Relaxed point defects in Zr2Pb (P63/mmc)

Each is one defect in a periodic cell, named by the atoms that it adds and removes. Nearby atoms may have rearranged, and its site needn't be the most stable one. Unless it was free, the lattice is the bulk crystal's, which may come from another functional.

One interstitial O atom (OPb6Zr12, net moment 0.7 μB), relaxed in r2SCAN with the lattice free:
19
Lattice="-0.0001 0.0166 6.1626 6.6255 5.3645 0.0112 -6.5773 5.2984 0.0118" pbc="T T T"
Zr 2.441 5.377 0.078
O -0.235 0.897 1.543
Zr 1.619 1.989 1.522
Zr -1.969 2.073 1.516
Pb -4.047 4.271 1.57
Pb -0.028 4.385 1.566
Zr 0.739 7.42 1.555
Pb -2.261 8.589 1.56
Zr 2.44 5.38 3.028
Zr -0.092 10.092 3.121
Zr -2.075 5.851 3.159
Zr 3.873 3.355 4.632
Pb -4.716 6.5 4.628
Pb 4.67 6.657 4.622
Pb 0.259 7.201 4.64
Zr -3.857 3.459 4.657
Zr -0.016 3.708 4.651
Zr -2.082 5.853 6.121
Zr -0.086 10.111 6.164
